Relaxed point defects in Ru5Rh (Cm)

Each is one defect in a periodic cell, named by the atoms that it adds and removes. Nearby atoms may have rearranged, and its site needn't be the most stable one. Unless it was free, the lattice is the bulk crystal's, which may come from another functional.

Cu in place of one Ru atom (CuRh10Ru49), relaxed in PBEsol:
60
Lattice="-3.3635 6.7247 -6.1324 -6.7269 0 -12.2649 -9.7044 0 0.0044" pbc="T T T"
Rh -11.594 5.386 -16.692
Ru -8.994 5.383 -16.336
Ru -15.32 2.692 -14.608
Ru -10.454 4.038 -14.624
Ru -15.332 5.392 -14.61
Ru -12.698 2.678 -14.285
Ru -7.863 4.034 -14.297
Ru -12.709 5.382 -14.287
Ru -14.209 1.346 -12.608
Ru -9.359 2.693 -12.602
Ru -14.203 4.038 -12.61
Ru -9.349 5.383 -12.614
Ru -6.736 0.002 -12.254
Ru -11.579 1.349 -12.269
Ru -16.427 2.692 -12.263
Ru -11.586 4.051 -12.275
Ru -16.43 5.38 -12.261
Rh -8.23 1.344 -10.559
Rh -13.074 2.69 -10.551
Rh -8.228 4.034 -10.55
Rh -13.089 0.002 -10.539
Rh -13.086 5.38 -10.546
Cu -10.479 0.002 -10.208
Ru -5.631 1.347 -10.204
Ru -10.484 2.697 -10.203
Ru -5.63 4.036 -10.208
Ru -10.481 5.357 -10.205
Ru -7.105 0.002 -8.484
Ru -11.969 1.338 -8.478
Ru -7.09 2.691 -8.492
Ru -11.957 4.037 -8.476
Ru -7.096 5.386 -8.489
Ru -4.488 0.002 -8.174
Ru -9.346 1.348 -8.154
Ru -4.5 2.695 -8.165
Ru -9.334 4.051 -8.153
Ru -4.495 5.381 -8.163
Ru -10.839 0.002 -6.477
Ru -5.986 1.346 -6.481
Ru -10.839 2.692 -6.478
Ru -5.996 4.037 -6.469
Ru -10.846 5.383 -6.475
Ru -8.206 0.002 -6.13
Ru -13.067 1.35 -6.128
Ru -8.223 2.679 -6.142
Ru -13.064 4.037 -6.131
Ru -8.215 5.38 -6.137
Rh -4.864 0.002 -4.425
Rh -9.722 1.349 -4.414
Rh -4.865 2.695 -4.418
Rh -9.711 4.039 -4.419
Ru -2.264 0.002 -4.078
Ru -7.118 1.372 -4.073
Ru -2.267 2.693 -4.076
Ru -7.12 4.033 -4.071
Ru -8.585 0.002 -2.355
Ru -3.733 1.344 -2.356
Ru -5.989 0.002 -2.025
Ru -1.131 1.349 -2.031
Ru -2.605 0.002 -0.35

Cu in place of one Rh atom (CuRh9Ru50), relaxed in PBEsol:
60
Lattice="-3.3635 6.7247 -6.1324 -6.7269 0 -12.2649 -9.7044 0 0.0044" pbc="T T T"
Rh -11.596 5.381 -16.688
Ru -8.996 5.38 -16.331
Ru -15.314 2.683 -14.61
Ru -10.467 4.034 -14.621
Ru -15.323 5.376 -14.623
Ru -12.714 2.69 -14.295
Ru -7.857 4.035 -14.304
Ru -12.714 5.38 -14.297
Ru -14.206 1.343 -12.611
Ru -9.353 2.692 -12.614
Ru -14.217 4.041 -12.616
Ru -9.357 5.379 -12.613
Ru -11.574 1.338 -12.26
Ru -6.736 2.688 -12.261
Ru -11.579 4.037 -12.267
Ru -6.733 5.382 -12.265
Cu -13.084 0 -10.552
Rh -8.233 1.344 -10.555
Rh -8.235 4.034 -10.551
Rh -13.084 2.693 -10.55
Rh -13.087 5.38 -10.549
Ru -10.475 0 -10.215
Ru -5.632 1.344 -10.198
Ru -10.494 2.691 -10.206
Ru -5.632 4.036 -10.211
Ru -10.482 5.382 -10.21
Ru -7.093 0 -8.498
Ru -11.959 1.349 -8.49
Ru -7.104 2.691 -8.488
Ru -11.95 4.042 -8.477
Ru -7.106 5.378 -8.485
Ru -4.509 0 -8.177
Ru -9.351 1.344 -8.165
Ru -4.493 2.689 -8.172
Ru -9.351 4.035 -8.163
Ru -4.503 5.383 -8.162
Ru -10.841 0 -6.484
Ru -5.994 1.346 -6.481
Ru -10.853 2.684 -6.483
Ru -5.989 4.033 -6.481
Ru -10.842 5.382 -6.478
Ru -8.217 0 -6.136
Ru -3.37 1.343 -6.132
Ru -8.215 2.688 -6.135
Ru -3.372 4.037 -6.129
Ru -8.211 5.386 -6.128
Rh -4.873 0 -4.418
Rh -9.724 1.344 -4.417
Rh -4.872 2.691 -4.419
Rh -9.721 4.031 -4.418
Ru -2.281 0 -4.072
Ru -7.119 1.343 -4.077
Ru -2.269 2.688 -4.078
Ru -7.131 4.034 -4.073
Ru -3.742 1.347 -2.352
Ru -8.599 0 -2.347
Ru -5.992 0 -2.028
Ru -1.139 1.342 -2.029
Ru -2.639 0 -0.336
Ru -9.701 0 0.004
